Relaxed crystal structures

Bi7ZnGe8Te20 (P3m1), relaxed in r2SCAN+D4:
{"group": "P3m1", "cell": {"a": 8.557, "c": 17.635}, "sites": [["Bi", "1a", 0, 0, 0], ["Bi", "3d", 0.4989, 0.5011, 0.3836], ["Bi", "3d", 0.4997, 0.5003, 0.0065], ["Zn", "1a", 0, 0, 0.3183], ["Ge", "1b", "1/3", "2/3", 0.5788], ["Ge", "1c", "2/3", "1/3", 0.7798], ["Ge", "3d", 0.166, 0.834, 0.7915], ["Ge", "3d", 0.8331, 0.1669, 0.5982], ["Te", "1a", 0, 0, 0.6941], ["Te", "1b", "1/3", "2/3", 0.2822], ["Te", "1b", "1/3", "2/3", 0.8837], ["Te", "1c", "2/3", "1/3", 0.105], ["Te", "1c", "2/3", "1/3", 0.5043], ["Te", "3d", 0.1635, 0.8365, 0.5019], ["Te", "3d", 0.1657, 0.8343, 0.1056], ["Te", "3d", 0.5021, 0.4979, 0.6948], ["Te", "3d", 0.8306, 0.1694, 0.2831], ["Te", "3d", 0.8338, 0.1662, 0.8848]]}

Bi7HgGe8Te20 (P3m1), no spin, relaxed in r2SCAN+D4:
{"group": "P3m1", "cell": {"a": 8.595, "c": 17.602}, "sites": [["Hg", "1a", 0, 0, 0.3746], ["Bi", "3d", 0.5005, 0.4995, 0.3096], ["Bi", "1a", 0, 0, 0.6939], ["Bi", "3d", 0.5007, 0.4993, 0.6887], ["Ge", "1c", "2/3", "1/3", 0.1142], ["Ge", "3d", 0.1665, 0.8335, 0.0958], ["Ge", "1b", "1/3", "2/3", 0.9135], ["Ge", "3d", 0.834, 0.166, 0.9031], ["Te", "1a", 0, 0, -0.0005], ["Te", "3d", 0.4977, 0.5023, -0.0012], ["Te", "1c", "2/3", "1/3", 0.4107], ["Te", "3d", 0.1793, 0.8207, 0.4132], ["Te", "1b", "1/3", "2/3", 0.5911], ["Te", "3d", 0.8341, 0.1659, 0.5891], ["Te", "1c", "2/3", "1/3", 0.8108], ["Te", "3d", 0.1659, 0.8341, 0.8093], ["Te", "1b", "1/3", "2/3", 0.1889], ["Te", "3d", 0.8367, 0.1633, 0.191]]}

Bi7GaGe8Te20 (P3m1), relaxed in r2SCAN+D4:
{"group": "P3m1", "cell": {"a": 8.604, "c": 17.661}, "sites": [["Bi", "1a", 0, 0, 0], ["Bi", "3d", 0.4955, 0.5045, 0.39], ["Bi", "3d", 0.499, 0.501, 0.0068], ["Ga", "1a", 0, 0, 0.3177], ["Ge", "1b", "1/3", "2/3", 0.5781], ["Ge", "1c", "2/3", "1/3", 0.7787], ["Ge", "3d", 0.1626, 0.8374, 0.7951], ["Ge", "3d", 0.8283, 0.1717, 0.6035], ["Te", "1a", 0, 0, 0.6936], ["Te", "1b", "1/3", "2/3", 0.2863], ["Te", "1b", "1/3", "2/3", 0.8846], ["Te", "1c", "2/3", "1/3", 0.1051], ["Te", "1c", "2/3", "1/3", 0.5045], ["Te", "3d", 0.1647, 0.8353, 0.4996], ["Te", "3d", 0.1663, 0.8337, 0.1041], ["Te", "3d", 0.5027, 0.4973, 0.694], ["Te", "3d", 0.832, 0.168, 0.2836], ["Te", "3d", 0.8343, 0.1657, 0.8848]]}

Bi7Ge8IrTe20 (P3m1), no spin, relaxed in r2SCAN+D4:
{"group": "P3m1", "cell": {"a": 8.6, "c": 17.346}, "sites": [["Ir", "1a", 0, 0, 0.3023], ["Bi", "3d", 0.4998, 0.5002, 0.3153], ["Bi", "1a", 0, 0, 0.6806], ["Bi", "3d", 0.5006, 0.4994, 0.6877], ["Ge", "1c", "2/3", "1/3", 0.0853], ["Ge", "3d", 0.1628, 0.8372, 0.1056], ["Ge", "1b", "1/3", "2/3", 0.8886], ["Ge", "3d", 0.8317, 0.1683, 0.9091], ["Te", "1a", 0, 0, 0.0007], ["Te", "3d", 0.505, 0.495, 0.0053], ["Te", "1c", "2/3", "1/3", 0.4151], ["Te", "3d", 0.145, 0.855, 0.3986], ["Te", "1b", "1/3", "2/3", 0.586], ["Te", "3d", 0.8323, 0.1677, 0.5847], ["Te", "1c", "2/3", "1/3", 0.8094], ["Te", "3d", 0.1664, 0.8336, 0.809], ["Te", "1b", "1/3", "2/3", 0.1925], ["Te", "3d", 0.8557, 0.1443, 0.2073]]}

Bi7AlGe8Te20 (P3m1), relaxed in r2SCAN+D4:
{"group": "P3m1", "cell": {"a": 8.601, "c": 17.466}, "sites": [["Bi", "1a", 0, 0, 0], ["Bi", "3d", 0.5, 0.5, 0.007], ["Bi", "3d", 0.5, 0.5, 0.633], ["Al", "1a", 0, 0, 0.6188], ["Ge", "1b", "1/3", "2/3", 0.2075], ["Ge", "1c", "2/3", "1/3", 0.4053], ["Ge", "3d", 0.1633, 0.8367, 0.4222], ["Ge", "3d", 0.8311, 0.1689, 0.227], ["Te", "1a", 0, 0, 0.3188], ["Te", "1b", "1/3", "2/3", 0.5105], ["Te", "1b", "1/3", "2/3", 0.9058], ["Te", "1c", "2/3", "1/3", 0.1278], ["Te", "1c", "2/3", "1/3", 0.7331], ["Te", "3d", 0.15, 0.85, 0.7191], ["Te", "3d", 0.1662, 0.8338, 0.1273], ["Te", "3d", 0.5041, 0.4959, 0.3221], ["Te", "3d", 0.8321, 0.1679, 0.9048], ["Te", "3d", 0.8466, 0.1534, 0.5186]]}

Bi7AlGe8Te20 (P3m1), no spin, relaxed in r2SCAN+D4:
{"group": "P3m1", "cell": {"a": 8.601, "c": 17.461}, "sites": [["Bi", "1a", 0, 0, 0], ["Bi", "3d", 0.5, 0.5, 0.3668], ["Bi", "3d", 0.5001, 0.4999, -0.007], ["Al", "1a", 0, 0, 0.3811], ["Ge", "1b", "1/3", "2/3", 0.5945], ["Ge", "1c", "2/3", "1/3", 0.7923], ["Ge", "3d", 0.1689, 0.8311, 0.773], ["Ge", "3d", 0.8367, 0.1633, 0.5777], ["Te", "1a", 0, 0, 0.6811], ["Te", "1b", "1/3", "2/3", 0.2668], ["Te", "1b", "1/3", "2/3", 0.8721], ["Te", "1c", "2/3", "1/3", 0.0943], ["Te", "1c", "2/3", "1/3", 0.4894], ["Te", "3d", 0.1534, 0.8466, 0.4812], ["Te", "3d", 0.1679, 0.8321, 0.0952], ["Te", "3d", 0.4959, 0.5041, 0.6777], ["Te", "3d", 0.85, 0.15, 0.2807], ["Te", "3d", 0.8338, 0.1662, 0.8727]]}

Bi7GaGe8Te20 (P3m1), relaxed in LDA:
{"group": "P3m1", "cell": {"a": 8.437, "c": 16.809}, "sites": [["Bi", "1a", 0, 0, 0], ["Bi", "3d", 0.499, 0.501, 0.0037], ["Bi", "3d", 0.5008, 0.4992, 0.3653], ["Ga", "1a", 0, 0, 0.3638], ["Ge", "1b", "1/3", "2/3", 0.7779], ["Ge", "1c", "2/3", "1/3", 0.5773], ["Ge", "3d", 0.1661, 0.8339, 0.5836], ["Ge", "3d", 0.8331, 0.1669, 0.7815], ["Te", "1a", 0, 0, 0.6835], ["Te", "1b", "1/3", "2/3", 0.1126], ["Te", "1b", "1/3", "2/3", 0.4885], ["Te", "1c", "2/3", "1/3", 0.2582], ["Te", "1c", "2/3", "1/3", 0.8793], ["Te", "3d", 0.1548, 0.8452, 0.269], ["Te", "3d", 0.1673, 0.8327, 0.8777], ["Te", "3d", 0.5011, 0.4989, 0.6816], ["Te", "3d", 0.8341, 0.1659, 0.1079], ["Te", "3d", 0.839, 0.161, 0.4853]]}

Bi7RhGe8Te20 (P3m1), relaxed in r2SCAN+D4:
{"group": "P3m1", "cell": {"a": 8.593, "c": 17.36}, "sites": [["Bi", "1a", 0, 0, 0], ["Bi", "3d", 0.4994, 0.5006, 0.007], ["Bi", "3d", 0.5003, 0.4997, 0.6347], ["Rh", "1a", 0, 0, 0.6202], ["Ge", "1b", "1/3", "2/3", 0.4052], ["Ge", "1c", "2/3", "1/3", 0.208], ["Ge", "3d", 0.1683, 0.8317, 0.2284], ["Ge", "3d", 0.8373, 0.1627, 0.4249], ["Te", "1a", 0, 0, 0.32], ["Te", "1b", "1/3", "2/3", 0.1289], ["Te", "1b", "1/3", "2/3", 0.7345], ["Te", "1c", "2/3", "1/3", 0.5118], ["Te", "1c", "2/3", "1/3", 0.9053], ["Te", "3d", 0.1454, 0.8546, 0.5254], ["Te", "3d", 0.1677, 0.8323, 0.9039], ["Te", "3d", 0.4951, 0.5049, 0.3245], ["Te", "3d", 0.8336, 0.1664, 0.1282], ["Te", "3d", 0.8546, 0.1454, 0.7179]]}

Bi7ZrGe8Te20 (P3m1), relaxed in r2SCAN+D4:
{"group": "P3m1", "cell": {"a": 8.647, "c": 17.383}, "sites": [["Bi", "1a", 0, 0, 0], ["Bi", "3d", 0.5002, 0.4998, 0.0079], ["Bi", "3d", 0.4998, 0.5002, 0.6325], ["Zr", "1a", 0, 0, 0.6229], ["Ge", "1b", "1/3", "2/3", 0.2076], ["Ge", "1c", "2/3", "1/3", 0.4031], ["Ge", "3d", 0.166, 0.834, 0.4185], ["Ge", "3d", 0.8323, 0.1677, 0.2255], ["Te", "1a", 0, 0, 0.3206], ["Te", "1b", "1/3", "2/3", 0.5109], ["Te", "1b", "1/3", "2/3", 0.9091], ["Te", "1c", "2/3", "1/3", 0.1308], ["Te", "1c", "2/3", "1/3", 0.7324], ["Te", "3d", 0.1562, 0.8438, 0.7241], ["Te", "3d", 0.1659, 0.8341, 0.1279], ["Te", "3d", 0.5026, 0.4974, 0.3223], ["Te", "3d", 0.8321, 0.1679, 0.9056], ["Te", "3d", 0.8448, 0.1552, 0.5174]]}

Bi7ScGe8Te20 (P3m1), relaxed in r2SCAN+D4:
{"group": "P3m1", "cell": {"a": 8.616, "c": 17.534}, "sites": [["Bi", "1a", 0, 0, 0], ["Bi", "3d", 0.4984, 0.5016, 0.3659], ["Bi", "3d", 0.4997, 0.5003, 0.9926], ["Sc", "1a", 0, 0, 0.3824], ["Ge", "1b", "1/3", "2/3", 0.7933], ["Ge", "1c", "2/3", "1/3", 0.5977], ["Ge", "3d", 0.1625, 0.8375, 0.5786], ["Ge", "3d", 0.8303, 0.1697, 0.7739], ["Te", "1a", 0, 0, 0.681], ["Te", "1b", "1/3", "2/3", 0.0923], ["Te", "1b", "1/3", "2/3", 0.4896], ["Te", "1c", "2/3", "1/3", 0.2679], ["Te", "1c", "2/3", "1/3", 0.8715], ["Te", "3d", 0.1564, 0.8436, 0.2768], ["Te", "3d", 0.166, 0.834, 0.8735], ["Te", "3d", 0.5026, 0.4974, 0.6797], ["Te", "3d", 0.8321, 0.1679, 0.0946], ["Te", "3d", 0.8422, 0.1578, 0.4846]]}

Bi7Ge8SbTe20 (P3m1), relaxed in r2SCAN+D4:
{"group": "P3m1", "cell": {"a": 8.623, "c": 17.545}, "sites": [["Bi", "1a", 0, 0, 0], ["Bi", "3d", 0.4989, 0.5011, 0.0061], ["Bi", "3d", 0.4986, 0.5014, 0.383], ["Ge", "1b", "1/3", "2/3", 0.5793], ["Ge", "1c", "2/3", "1/3", 0.7787], ["Ge", "3d", 0.1629, 0.8371, 0.7931], ["Ge", "3d", 0.8294, 0.1706, 0.5999], ["Sb", "1a", 0, 0, 0.3719], ["Te", "1a", 0, 0, 0.6923], ["Te", "1b", "1/3", "2/3", 0.2819], ["Te", "1b", "1/3", "2/3", 0.8839], ["Te", "1c", "2/3", "1/3", 0.1053], ["Te", "1c", "2/3", "1/3", 0.5015], ["Te", "3d", 0.1662, 0.8338, 0.1041], ["Te", "3d", 0.1658, 0.8342, 0.4988], ["Te", "3d", 0.5028, 0.4972, 0.6926], ["Te", "3d", 0.8344, 0.1656, 0.8841], ["Te", "3d", 0.8362, 0.1638, 0.2814]]}

YBi7Ge8Te20 (P3m1), relaxed in r2SCAN+D4:
{"group": "P3m1", "cell": {"a": 8.66, "c": 17.645}, "sites": [["Y", "1a", 0, 0, 0], ["Bi", "1a", 0, 0, 0.3803], ["Bi", "3d", 0.4972, 0.5028, 0.0162], ["Bi", "3d", 0.4991, 0.5009, 0.3885], ["Ge", "1b", "1/3", "2/3", 0.5841], ["Ge", "1c", "2/3", "1/3", 0.7776], ["Ge", "3d", 0.1601, 0.8399, 0.8027], ["Ge", "3d", 0.8284, 0.1716, 0.6057], ["Te", "1a", 0, 0, 0.6984], ["Te", "1b", "1/3", "2/3", 0.2899], ["Te", "1b", "1/3", "2/3", 0.8931], ["Te", "1c", "2/3", "1/3", 0.1121], ["Te", "1c", "2/3", "1/3", 0.508], ["Te", "3d", 0.1626, 0.8374, 0.1086], ["Te", "3d", 0.1665, 0.8335, 0.5055], ["Te", "3d", 0.5031, 0.4969, 0.6973], ["Te", "3d", 0.832, 0.168, 0.2874], ["Te", "3d", 0.8371, 0.1629, 0.8937]]}

Bi7CdGe8Te20 (P3m1), relaxed in r2SCAN+D4:
{"group": "P3m1", "cell": {"a": 8.57, "c": 17.502}, "sites": [["Bi", "1a", 0, 0, 0], ["Bi", "3d", 0.4984, 0.5016, 0.3762], ["Bi", "3d", 0.4998, 0.5002, 0.005], ["Cd", "1a", 0, 0, 0.3717], ["Ge", "1b", "1/3", "2/3", 0.7809], ["Ge", "1c", "2/3", "1/3", 0.5823], ["Ge", "3d", 0.1651, 0.8349, 0.5934], ["Ge", "3d", 0.8328, 0.1672, 0.788], ["Te", "1a", 0, 0, 0.6925], ["Te", "1b", "1/3", "2/3", 0.1052], ["Te", "1b", "1/3", "2/3", 0.5011], ["Te", "1c", "2/3", "1/3", 0.2765], ["Te", "1c", "2/3", "1/3", 0.8826], ["Te", "3d", 0.165, 0.835, 0.2817], ["Te", "3d", 0.1667, 0.8333, 0.8829], ["Te", "3d", 0.499, 0.501, 0.6923], ["Te", "3d", 0.8345, 0.1655, 0.105], ["Te", "3d", 0.8389, 0.1611, 0.4991]]}

Bi2Ge2Te5 (P3m1), no spin, relaxed in r2SCAN+D4:
{"group": "P3m1", "cell": {"a": 8.618, "c": 17.528}, "sites": [["Bi", "1a", 0, 0, 0], ["Bi", "3d", 0.4997, 0.5003, 0.002], ["Bi", "3d", 0.4997, 0.5003, 0.3795], ["Ge", "1b", "1/3", "2/3", 0.5904], ["Ge", "1c", "2/3", "1/3", 0.7831], ["Ge", "3d", 0.1656, 0.8344, 0.7877], ["Ge", "3d", 0.8323, 0.1677, 0.5952], ["Bi", "1a", 0, 0, 0.3775], ["Te", "1a", 0, 0, 0.6903], ["Te", "1b", "1/3", "2/3", 0.2792], ["Te", "1b", "1/3", "2/3", 0.8809], ["Te", "1c", "2/3", "1/3", 0.1017], ["Te", "1c", "2/3", "1/3", 0.4997], ["Te", "3d", 0.1664, 0.8336, 0.1015], ["Te", "3d", 0.1668, 0.8332, 0.4996], ["Te", "3d", 0.5006, 0.4994, 0.6903], ["Te", "3d", 0.8336, 0.1664, 0.8809], ["Te", "3d", 0.8331, 0.1669, 0.2789]]}
